Relaxed structures: P-3m1 Sc2C(0001) on R3m InSe(0001)

4 cells of Sc2C(0001) on 3 of InSe(0001), with [2-1-10] along [10-10]; the film is strained by +4.8% and +4.8% in the plane and −1.4% along its normal. The learned potential PET-MAD placed the film on the substrate, for up to three pairs of terminations. DFT then relaxed up to 6 Å on each side of the interface, with the rest of the substrate held and the rest of the film rigid, and the same atoms of each slab alone.

The interface (12 C, 18 In, 24 Sc and 18 Se atoms), relaxed in r2SCAN+rVV10:
72
Lattice="0 6.9663 0 -6.033 -3.4832 0 0 0 51.2" pbc="T T F"
Se -6.028 -3.477 6.821
Se -4.017 0.006 6.821
Se -2.006 3.489 6.821
In -6.028 -1.155 8.094
In -2.006 -1.155 8.094
In -4.017 2.328 8.094
In -2.011 -1.161 10.89
In -4.022 2.322 10.89
In 0 2.322 10.89
Se -4.022 0 12.16
Se 0 0 12.16
Se -2.011 3.483 12.16
Se -2.011 -1.161 15.264
Se -4.022 2.322 15.264
Se 0 2.322 15.264
In -4.022 -2.322 16.534
In -2.011 1.161 16.534
In 0 4.644 16.534
In -4.022 -2.322 19.322
In -2.011 1.161 19.322
In 0 4.644 19.322
Se -2.011 -1.161 20.593
Se -4.022 2.322 20.593
Se 0 2.322 20.593
Se -4.022 -2.322 23.697
Se -2.011 1.161 23.697
Se 0 4.644 23.697
In -4.004 0.025 24.972
In -2.013 3.453 24.981
In -0.006 6.943 25.04
In -2.095 -0.306 27.345
In -5.082 1.581 27.348
In -1.678 3.76 27.799
Se -0.99 1.464 29.136
Se -4.024 3.295 29.17
Se -4.096 -0.274 29.302
Sc -5.064 -2.011 31.011
Sc -2.08 -0.216 31.057
Sc -4.993 1.479 31.064
Sc -2.07 3.148 31.071
C -3.046 1.473 32.296
C -0.043 3.218 32.277
C -3.036 4.946 32.275
C -0.04 6.689 32.256
Sc -4.067 3.23 33.45
Sc -1.038 4.954 33.403
Sc -4.066 -0.295 33.455
Sc -1.016 1.464 33.45
Sc -5.071 -2.02 36.652
Sc -2.055 -0.278 36.652
Sc -5.071 1.463 36.652
Sc -2.055 3.205 36.652
C -3.059 1.462 37.851
C -0.043 3.203 37.851
C -3.059 4.945 37.851
C -0.043 6.687 37.851
Sc -4.066 -0.28 39.044
Sc -1.049 1.462 39.044
Sc -4.066 3.203 39.044
Sc -1.049 4.945 39.044
Sc -5.057 -2.031 42.061
Sc -2.04 -0.289 42.061
Sc -5.056 1.452 42.061
Sc -2.04 3.194 42.061
C -3.047 1.449 43.303
C -0.031 3.191 43.303
C -3.047 4.932 43.303
C -0.031 6.674 43.303
Sc -4.053 -0.294 44.39
Sc -1.036 1.447 44.39
Sc -4.053 3.189 44.39
Sc -1.036 4.931 44.39

The strained slab of P-3m1 Sc2C(0001) alone (12 C and 24 Sc atoms), relaxed in r2SCAN+rVV10:
36
Lattice="0 6.9663 0 -6.033 -3.4832 0 0 0 26.88" pbc="T T F"
Sc -5.069 -2.072 6.862
Sc -2.052 -0.331 6.862
Sc -5.069 1.411 6.862
Sc -2.052 3.152 6.862
C -3.057 1.412 7.847
C -0.04 3.154 7.847
C -3.057 4.896 7.847
C -0.04 6.637 7.847
Sc -4.062 -0.329 9.178
Sc -1.046 1.412 9.178
Sc -4.062 3.154 9.178
Sc -1.046 4.895 9.178
Sc -5.07 -2.043 12.26
Sc -2.053 -0.302 12.26
Sc -5.07 1.44 12.26
Sc -2.053 3.181 12.26
C -3.058 1.439 13.459
C -0.041 3.18 13.459
C -3.058 4.922 13.459
C -0.041 6.663 13.459
Sc -4.064 -0.303 14.652
Sc -1.048 1.438 14.652
Sc -4.064 3.18 14.652
Sc -1.048 4.922 14.652
Sc -5.055 -2.054 17.669
Sc -2.039 -0.313 17.669
Sc -5.055 1.429 17.669
Sc -2.039 3.17 17.669
C -3.046 1.426 18.911
C -0.029 3.167 18.911
C -3.046 4.909 18.911
C -0.029 6.651 18.911
Sc -4.052 -0.317 19.998
Sc -1.035 1.424 19.998
Sc -4.052 3.166 19.998
Sc -1.035 4.907 19.998
